Relaxed structures: R-3 Y6WO12(11-20) on Ibam Ba2ZnAs2(110)

2 cells of Y6WO12(11-20) on 2 of Ba2ZnAs2(110), with [1-102] along [1-11]; the film is strained by −1.6% and −3.9% in the plane and +2.7% along its normal. The learned potential PET-MAD placed the film on the substrate, for up to three pairs of terminations. DFT then relaxed up to 6 Å on each side of the interface, with the rest of the substrate held and the rest of the film rigid, and the same atoms of each slab alone.

The interface (32 As, 32 Ba, 96 O, 8 W, 48 Y and 16 Zn atoms), relaxed in r2SCAN+rVV10:
232
Lattice="3.2715 7.5479 0 -9.8144 7.5479 0 0 0 57.6" pbc="T T F"
Ba -0.005 1.226 6.726
Ba -3.276 8.774 6.726
As -6.545 8.777 7.395
As -0.002 8.777 7.395
Ba -3.274 4.401 8.266
Ba -6.545 11.948 8.266
As -0.004 3.68 8.7
As -3.275 11.228 8.7
Zn -1.694 1.82 9.32
Zn -8.126 9.367 9.316
Zn -4.965 9.368 9.32
Zn -1.583 9.367 9.316
As -3.272 7.455 9.781
As -6.544 15.003 9.781
Ba -6.545 6.683 10.152
Ba -0.003 6.683 10.152
As -3.274 2.52 11.168
As -6.545 10.068 11.168
Ba 0 2.568 11.967
Ba -3.272 10.116 11.967
Ba -3.272 5.565 12.654
Ba -6.543 13.113 12.654
As -6.543 5.617 13.481
As 0 5.617 13.481
Ba -6.543 8.892 14.358
Ba 0 8.892 14.358
As 0 0.643 14.799
As -3.271 8.191 14.799
Zn -4.907 6.272 15.373
Zn -1.636 6.272 15.373
Zn 1.636 6.272 15.373
Zn -4.907 13.82 15.373
As -3.272 4.354 15.947
As -6.543 11.902 15.947
Ba 0 3.653 16.388
Ba -3.271 11.201 16.388
As -6.543 6.928 17.265
As 0 6.928 17.265
Ba -3.272 6.98 18.091
Ba -6.543 14.528 18.091
Ba -6.543 9.977 18.779
Ba 0 9.977 18.779
As 0 2.481 19.605
As -3.272 10.029 19.605
Ba -6.543 5.755 20.482
Ba 0 5.755 20.482
As -3.272 5.054 20.923
As -6.543 12.602 20.923
Zn -1.636 3.136 21.497
Zn -8.179 10.684 21.497
Zn -4.907 10.684 21.497
Zn -1.636 10.684 21.497
As -6.543 8.766 22.071
As 0 8.766 22.071
Ba 0 0.517 22.512
Ba -3.271 8.065 22.512
As 0 3.792 23.389
As -3.271 11.339 23.389
Ba -3.272 3.844 24.216
Ba -6.543 11.392 24.216
Ba -6.543 6.84 24.903
Ba 0 6.84 24.903
As -6.531 14.405 25.6
As -3.338 6.878 25.877
Ba 0.188 2.449 26.589
Ba -3.169 10.135 26.795
As 0.011 9.511 26.895
Zn 1.51 7.62 27.53
As -6.394 9.408 27.468
Zn -1.439 7.533 27.635
As 0.163 5.501 27.876
Zn -4.804 7.413 27.977
Ba -6.442 12.698 28.221
Ba -2.863 4.792 28.678
Zn -7.732 7.824 28.847
As -6.364 5.599 29.081
As -0.372 0.877 29.381
As -2.828 8.09 29.607
Ba -0.006 7.008 30.694
Ba -5.281 9.618 30.693
O -2.729 4.258 31.303
Y -1.487 10.664 31.376
Y -6.151 14.607 31.649
O -7.422 8.166 31.671
Y -6.426 6.241 32.243
O -0.246 9.169 32.231
Y -1.525 2.6 32.269
O -5.136 12.854 32.292
O 1.763 6.132 32.421
O -3.263 9.947 32.434
O 0.235 3.887 32.679
O -4.696 7.641 32.703
O -4.935 4.703 32.834
Y -3.07 6.018 32.801
O -0.056 1.059 32.987
Y -7.978 9.837 33.038
O -0.837 6.266 33.158
O -5.761 10.031 33.319
W 0.718 5.403 33.767
W -4.183 9.15 33.832
O -2.659 8.052 34.249
O -7.587 11.838 34.292
O -1.878 2.278 34.421
O -6.754 5.997 34.441
Y -0.492 8.571 34.474
Y -5.379 12.287 34.47
O -3.167 5.311 34.855
O 1.087 6.934 34.9
O -8.106 9.063 34.987
O -3.772 10.656 34.973
Y -5.259 4.543 35.139
Y -0.4 0.776 35.229
O -0.051 4.659 35.422
O -4.944 8.387 35.468
O -0.841 10.406 35.795
O -5.772 14.165 35.776
Y -2.053 3.708 36.066
Y -6.962 7.443 36.086
Y -3.105 7.04 36.323
Y -8.005 10.822 36.358
O -1.043 7.898 36.536
O -5.949 11.67 36.561
O -0.182 2.308 37.046
O -5.089 6.082 37.046
Y 0.101 6.193 37.23
Y -4.806 9.967 37.23
O -1.986 5.428 37.433
O -6.893 9.202 37.433
O 1.861 7.61 37.619
O -3.046 11.384 37.619
Y -1.42 9.698 37.85
Y -6.327 13.472 37.85
O 1.588 4.722 37.925
O -3.319 8.496 37.925
O -2.497 2.565 38.185
O -7.404 6.339 38.185
W -0.947 1.595 38.693
W -5.854 5.369 38.693
O -4.302 4.402 39.201
O -9.209 8.176 39.201
Y -2.108 4.815 39.536
O -0.209 6.019 39.461
Y -7.015 8.589 39.536
O -5.116 9.793 39.461
O -0.484 3.131 39.767
O -5.391 6.905 39.767
O -1.541 9.086 39.952
O -6.449 12.86 39.952
Y 1.277 4.547 40.155
Y -3.631 8.32 40.155
O 1.563 8.43 40.34
O -3.345 12.204 40.34
O -2.482 6.634 40.826
O -7.389 10.408 40.826
Y -0.419 7.47 41.07
Y -5.326 11.244 41.07
Y -1.473 10.818 41.313
Y -6.38 14.592 41.313
O -2.682 4.105 41.559
O -7.589 7.879 41.559
O 1.454 6.082 42.045
O -3.454 9.856 42.045
Y -1.535 2.419 42.229
Y -6.442 6.193 42.229
O -0.35 9.202 42.432
O -5.258 12.976 42.432
O 0.225 3.836 42.619
O -4.682 7.61 42.619
Y -3.055 5.924 42.849
Y -7.963 9.698 42.849
O -0.048 0.948 42.925
O -4.955 4.722 42.925
O -0.861 6.339 43.184
O -5.768 10.113 43.184
W 0.689 5.369 43.692
W -4.218 9.143 43.692
O -2.666 8.176 44.2
O -7.573 11.95 44.2
O -1.845 2.245 44.46
O -6.752 6.019 44.46
Y -0.472 8.589 44.535
Y -5.38 12.363 44.535
O 1.152 6.904 44.767
O -3.755 10.678 44.767
O -3.177 5.312 44.951
O -8.084 9.086 44.951
Y -0.359 0.773 45.154
Y -5.266 4.547 45.154
O -0.073 4.656 45.339
O -4.98 8.43 45.339
O -0.844 10.397 45.831
O -5.752 14.171 45.831
Y -2.036 3.667 46.085
Y -6.943 7.441 46.085
Y -3.128 7.025 46.274
Y -8.035 10.799 46.274
O -1.048 7.88 46.567
O -5.955 11.653 46.567
O -0.219 2.324 46.966
O -5.126 6.098 46.966
Y 0.121 6.21 47.174
Y -4.786 9.984 47.174
O -1.957 5.448 47.497
O 1.864 7.602 47.506
O -6.865 9.222 47.497
O -3.043 11.376 47.506
O 1.611 4.731 47.847
O -3.296 8.505 47.847
Y -1.388 9.776 47.899
Y -6.296 13.55 47.899
O -2.492 2.651 48.127
O -7.4 6.425 48.127
W -0.982 1.528 48.703
W -5.889 5.302 48.703
O -4.302 4.462 49.076
O -9.209 8.236 49.076
Y -2.128 4.68 49.479
Y -7.035 8.454 49.479
O -0.125 5.901 49.562
O -5.032 9.674 49.562
O -0.542 3.088 49.743
O -5.45 6.862 49.743
Y 1.318 4.258 49.883
Y -3.589 8.032 49.883
O -1.627 9.014 50.03
O -6.534 12.788 50.03
O 1.33 8.368 50.069
O -3.577 12.142 50.069
O -2.431 6.413 50.873
Y -0.533 7.493 50.86
O -7.338 10.187 50.873
Y -5.44 11.267 50.86

The strained slab of R-3 Y6WO12(11-20) alone (96 O, 8 W and 48 Y atoms), relaxed in r2SCAN+rVV10:
152
Lattice="3.2715 7.5479 0 -9.8144 7.5479 0 0 0 33.6" pbc="T T F"
O -2.738 4.333 7.109
O -7.645 8.107 7.109
Y -1.374 10.809 7.135
Y -6.281 14.583 7.135
O 1.687 6.157 7.923
O -3.22 9.931 7.925
O -0.275 9.29 7.961
O -5.183 13.064 7.961
Y -1.58 2.725 8.118
Y -6.487 6.499 8.118
O 0.282 3.881 8.244
O -4.626 7.655 8.244
O -0.139 1.079 8.435
O -5.046 4.854 8.434
Y -3.038 6.076 8.511
Y -7.945 9.851 8.51
O -0.862 6.278 8.899
O -5.769 10.053 8.899
W 0.725 5.445 9.297
W -4.182 9.219 9.297
O -2.671 8.088 9.858
O -7.578 11.863 9.858
O -1.869 2.241 10.144
O -6.777 6.015 10.144
Y -0.502 8.518 10.096
Y -5.41 12.292 10.096
O -3.197 5.291 10.486
O 1.15 6.921 10.484
O -8.104 9.065 10.486
O -3.757 10.694 10.485
Y -0.373 0.764 10.818
Y -5.28 4.538 10.819
O -0.046 4.647 11.017
O -4.953 8.421 11.017
O -0.848 10.408 11.412
O -5.756 14.182 11.413
Y -2.039 3.716 11.724
Y -6.946 7.49 11.724
Y -3.126 7.075 11.91
Y -8.033 10.85 11.91
O -1.051 7.898 12.157
O -5.958 11.671 12.157
O -0.186 2.315 12.651
O -5.093 6.089 12.651
Y 0.097 6.2 12.834
Y -4.81 9.974 12.834
O -1.99 5.436 13.038
O -6.897 9.21 13.038
O 1.857 7.617 13.224
O -3.05 11.391 13.224
O 1.584 4.729 13.53
O -3.323 8.503 13.53
Y -1.423 9.706 13.455
Y -6.331 13.48 13.455
O -2.501 2.572 13.79
O -7.408 6.346 13.79
W -0.951 1.603 14.297
W -5.858 5.377 14.297
O -4.306 4.41 14.805
O -9.213 8.184 14.805
Y -2.112 4.823 15.141
O -0.213 6.026 15.065
Y -7.019 8.597 15.141
O -5.12 9.8 15.065
O -0.488 3.138 15.372
O -5.395 6.912 15.372
O -1.545 9.093 15.557
O -6.452 12.867 15.557
Y 1.273 4.554 15.76
Y -3.634 8.328 15.76
O 1.559 8.438 15.944
O -3.348 12.212 15.944
O -2.486 6.642 16.431
O -7.393 10.416 16.431
Y -0.422 7.478 16.675
Y -5.33 11.252 16.675
Y -1.477 10.825 16.918
Y -6.384 14.599 16.918
O -2.686 4.113 17.163
O -7.593 7.887 17.163
O 1.45 6.089 17.65
O -3.457 9.863 17.65
Y -1.538 2.426 17.834
Y -6.446 6.2 17.834
O -0.354 9.21 18.037
O -5.261 12.983 18.037
O 0.222 3.843 18.223
O -4.686 7.617 18.223
O -0.052 0.955 18.53
O -4.959 4.729 18.53
Y -3.059 5.932 18.454
Y -7.966 9.706 18.454
O -0.865 6.346 18.789
O -5.772 10.12 18.789
W 0.685 5.377 19.297
W -4.222 9.151 19.297
O -2.67 8.184 19.805
O -7.577 11.958 19.805
O -1.849 2.252 20.065
O -6.756 6.026 20.065
Y -0.476 8.597 20.14
Y -5.383 12.371 20.14
O 1.148 6.912 20.371
O -3.759 10.686 20.371
O -3.181 5.319 20.556
O -8.088 9.093 20.556
Y -0.363 0.78 20.759
Y -5.27 4.554 20.759
O -0.077 4.664 20.944
O -4.984 8.438 20.944
O -0.848 10.405 21.436
O -5.755 14.179 21.436
Y -2.04 3.674 21.69
Y -6.947 7.448 21.69
Y -3.131 7.032 21.879
Y -8.039 10.806 21.879
O -1.052 7.887 22.172
O -5.959 11.661 22.172
O -0.223 2.331 22.571
O -5.13 6.105 22.571
Y 0.117 6.217 22.779
Y -4.79 9.991 22.779
O -1.961 5.455 23.102
O 1.86 7.609 23.111
O -6.869 9.229 23.102
O -3.047 11.383 23.111
O 1.607 4.738 23.452
O -3.3 8.512 23.452
Y -1.392 9.784 23.504
Y -6.3 13.558 23.504
O -2.496 2.659 23.732
O -7.403 6.433 23.732
W -0.986 1.536 24.308
W -5.893 5.31 24.308
O -4.305 4.47 24.681
O -9.213 8.243 24.681
Y -2.132 4.687 25.084
Y -7.039 8.461 25.084
O -0.129 5.908 25.167
O -5.036 9.682 25.167
O -0.546 3.096 25.348
O -5.453 6.87 25.348
Y 1.314 4.265 25.488
Y -3.593 8.039 25.488
O -1.63 9.022 25.635
O -6.538 12.796 25.635
O 1.327 8.375 25.674
O -3.581 12.149 25.674
O -2.434 6.421 26.478
Y -0.537 7.501 26.465
O -7.342 10.195 26.478
Y -5.444 11.275 26.465
